Relaxed structures: Re(0001) on Ga2O3(0001) (corundum structure)

The metal film is strained to fit the substrate, and the learned potential PET-MAD placed it. DFT then relaxed the substrate's upper half and the film's two nearest planes, with the rest of the film rigid.

The interface (32 Ga, 48 O and 52 Re atoms), relaxed in r2SCAN+rVV10:
132
Lattice="9.949 0 0 -4.9745 8.6161 0 0 0 27.0945" pbc="T T F"
Ga -0.002 2.869 5.5
Ga 4.972 2.869 5.5
Ga -2.49 7.177 5.5
Ga 2.485 7.177 5.5
O 1.656 0.123 5.609
O 6.63 0.123 5.609
O 4.035 1.371 5.609
O 9.01 1.371 5.609
O 1.764 2.808 5.609
O 6.739 2.808 5.609
O -0.831 4.431 5.609
O 4.143 4.431 5.609
O 1.548 5.679 5.609
O 6.523 5.679 5.609
O -0.723 7.115 5.609
O 4.252 7.115 5.609
Ga 2.485 4.306 6.499
Ga 7.46 4.306 6.499
Ga -0.002 8.614 6.499
Ga 4.973 8.614 6.499
Ga 2.486 1.434 6.855
Ga 7.46 1.434 6.855
Ga -0.002 5.742 6.855
Ga 4.973 5.742 6.855
O 3.435 0.001 7.846
O 8.409 0.001 7.846
O 0.77 1.33 7.846
O 5.744 1.33 7.846
O 3.254 2.973 7.846
O 8.229 2.973 7.846
O 0.948 4.309 7.846
O 5.922 4.309 7.846
O -1.717 5.638 7.846
O 3.257 5.638 7.846
O 0.767 7.281 7.846
O 5.741 7.281 7.846
Ga 0 2.872 8.686
Ga 4.974 2.872 8.686
Ga -2.487 7.18 8.686
Ga 2.487 7.18 8.686
Ga 0.001 0.005 9.259
Ga -2.487 4.307 9.267
Ga 2.493 4.304 9.259
Ga -0.005 8.613 9.259
O 4.192 1.52 10.145
O -0.738 1.556 10.111
O 6.509 2.842 10.089
O 1.562 2.868 10.144
O -0.742 4.214 10.088
O 4.205 4.168 10.111
O -3.279 5.864 10.087
O 1.716 5.85 10.078
O -0.978 7.198 10.111
O 4.024 7.176 10.078
O -3.264 8.534 10.142
O 1.721 8.513 10.079
Ga 7.471 1.435 11.047
Ga -0.003 5.749 11.045
Ga 4.971 5.737 11.047
Ga 2.488 1.435 11.112
Ga 5.015 2.825 11.444
Ga 0.02 2.927 11.442
Ga -2.546 7.168 11.44
Ga 2.488 7.179 11.398
O 8.149 0.096 12.277
O 8.293 2.768 12.283
O 5.715 4.355 12.284
O -1.57 5.796 12.281
O 3.471 5.818 12.277
O 0.817 7.006 12.277
O 5.88 1.41 12.378
O 0.811 4.385 12.37
O 5.745 7.123 12.366
O 3.094 0.021 12.453
O 0.957 1.615 12.454
O 3.408 2.67 12.454
Ga -0.052 0.117 12.761
Ga -2.485 4.308 12.844
Ga 2.618 4.294 12.76
Ga -0.08 8.505 12.76
Re 0.953 1.836 14.901
Re 3.606 2.567 14.901
Re -2.063 8.518 14.899
Re 5.618 0.662 15.043
Re 8.238 1.181 14.971
Re 6.289 3.197 15.04
Re -0.934 3.845 15.041
Re 1.596 4.532 15.048
Re 4.369 5.199 14.971
Re -2.858 5.882 15.041
Re -0.162 6.542 14.97
Re 2.491 7.179 15.018
Re 5.229 7.728 15.049
Re 1.354 0.338 17.047
Re 4.011 0.998 17.043
Re 2.11 2.968 17.045
Re 6.724 1.67 17.127
Re -0.553 2.295 17.067
Re 4.759 3.64 17.068
Re -2.484 4.306 17.098
Re 0.169 4.982 17.13
Re 2.87 5.63 17.078
Re 5.554 6.266 17.131
Re -1.706 6.984 17.068
Re 0.961 7.625 17.077
Re 3.642 8.281 17.079
Re 5.553 0.55 19.372
Re 8.231 1.213 19.372
Re 0.961 1.876 19.372
Re 3.639 2.539 19.372
Re 6.318 3.201 19.372
Re -0.953 3.864 19.372
Re 1.726 4.527 19.372
Re 4.405 5.19 19.372
Re -2.866 5.852 19.372
Re -0.187 6.515 19.372
Re 2.491 7.178 19.372
Re 5.17 7.841 19.372
Re -2.1 8.504 19.372
Re 1.343 0.329 21.597
Re 4.022 0.992 21.597
Re 6.701 1.655 21.597
Re -0.57 2.318 21.597
Re 2.109 2.981 21.597
Re 4.787 3.643 21.597
Re -2.483 4.306 21.597
Re 0.195 4.969 21.597
Re 2.874 5.632 21.597
Re 5.553 6.294 21.597
Re -1.718 6.957 21.597
Re 0.961 7.62 21.597
Re 3.639 8.283 21.597

The substrate's slab alone (32 Ga and 48 O atoms), relaxed in r2SCAN+rVV10:
80
Lattice="9.949 0 0 -4.9745 8.6161 0 0 0 27.0945" pbc="T T F"
Ga -0.002 2.869 5.5
Ga 4.972 2.869 5.5
Ga -2.49 7.177 5.5
Ga 2.485 7.177 5.5
O 1.656 0.123 5.609
O 6.63 0.123 5.609
O 4.035 1.371 5.609
O 9.01 1.371 5.609
O 1.764 2.808 5.609
O 6.739 2.808 5.609
O -0.831 4.431 5.609
O 4.143 4.431 5.609
O 1.548 5.679 5.609
O 6.523 5.679 5.609
O -0.723 7.115 5.609
O 4.252 7.115 5.609
Ga 2.485 4.306 6.499
Ga 7.46 4.306 6.499
Ga -0.002 8.614 6.499
Ga 4.973 8.614 6.499
Ga 2.486 1.434 6.855
Ga 7.46 1.434 6.855
Ga -0.002 5.742 6.855
Ga 4.973 5.742 6.855
O 3.435 0.001 7.846
O 8.409 0.001 7.846
O 0.77 1.33 7.846
O 5.744 1.33 7.846
O 3.254 2.973 7.846
O 8.229 2.973 7.846
O 0.948 4.309 7.846
O 5.922 4.309 7.846
O -1.717 5.638 7.846
O 3.257 5.638 7.846
O 0.767 7.281 7.846
O 5.741 7.281 7.846
Ga 0 2.872 8.686
Ga 4.974 2.872 8.686
Ga -2.487 7.18 8.686
Ga 2.487 7.18 8.686
Ga 0 0 9.24
Ga 4.975 0 9.24
Ga -2.487 4.308 9.24
Ga 2.487 4.308 9.24
O -0.769 1.537 10.102
O 4.205 1.537 10.102
O 1.54 2.873 10.102
O 6.515 2.873 10.102
O -0.771 4.205 10.102
O 4.203 4.205 10.102
O -3.256 5.845 10.102
O 1.718 5.845 10.102
O -0.947 7.181 10.102
O 4.027 7.181 10.102
O -3.259 8.513 10.102
O 1.716 8.513 10.102
Ga 2.487 1.436 11.093
Ga 7.462 1.436 11.093
Ga 0 5.744 11.093
Ga 4.974 5.744 11.093
Ga 0 2.872 11.454
Ga 4.974 2.872 11.454
Ga -2.488 7.179 11.454
Ga 2.487 7.179 11.454
O 3.207 0.063 12.338
O 8.181 0.063 12.338
O 0.938 1.498 12.338
O 5.912 1.498 12.338
O 3.316 2.745 12.338
O 8.29 2.745 12.338
O 0.72 4.371 12.338
O 5.694 4.371 12.338
O -1.549 5.806 12.338
O 3.425 5.806 12.338
O 0.828 7.054 12.338
O 5.803 7.054 12.338
Ga 0 -0.001 12.436
Ga 4.974 -0.001 12.436
Ga -2.488 4.307 12.436
Ga 2.487 4.307 12.436

The strained film alone (52 Re atoms), relaxed in r2SCAN+rVV10:
52
Lattice="9.949 0 0 -4.9745 8.6161 0 0 0 27.0945" pbc="T T F"
Re 2.724 0.188 14.791
Re 5.403 0.851 14.791
Re 8.082 1.513 14.791
Re 0.811 2.176 14.791
Re 3.49 2.839 14.791
Re 6.168 3.502 14.791
Re -1.102 4.165 14.791
Re 1.577 4.827 14.791
Re 4.255 5.49 14.791
Re -3.015 6.153 14.791
Re -0.337 6.816 14.791
Re 2.342 7.478 14.791
Re 5.02 8.141 14.791
Re 1.194 0.629 16.877
Re 3.872 1.292 16.877
Re 6.551 1.954 16.877
Re -0.719 2.617 16.877
Re 1.959 3.28 16.877
Re 4.638 3.943 16.877
Re -2.633 4.605 16.877
Re 0.046 5.268 16.877
Re 2.724 5.931 16.877
Re 5.403 6.594 16.877
Re -1.867 7.256 16.877
Re 0.811 7.919 16.877
Re 3.49 8.582 16.877
Re 2.725 0.187 19.165
Re 5.403 0.85 19.165
Re 8.082 1.513 19.165
Re 0.811 2.175 19.165
Re 3.49 2.838 19.165
Re 6.169 3.501 19.165
Re -1.102 4.164 19.165
Re 1.577 4.827 19.165
Re 4.255 5.489 19.165
Re -3.015 6.152 19.165
Re -0.337 6.815 19.165
Re 2.342 7.478 19.165
Re 5.021 8.14 19.165
Re 1.194 0.629 21.39
Re 3.873 1.292 21.39
Re 6.551 1.955 21.39
Re -0.719 2.617 21.39
Re 1.959 3.28 21.39
Re 4.638 3.943 21.39
Re -2.632 4.606 21.39
Re 0.046 5.268 21.39
Re 2.725 5.931 21.39
Re 5.403 6.594 21.39
Re -1.867 7.257 21.39
Re 0.811 7.92 21.39
Re 3.49 8.582 21.39
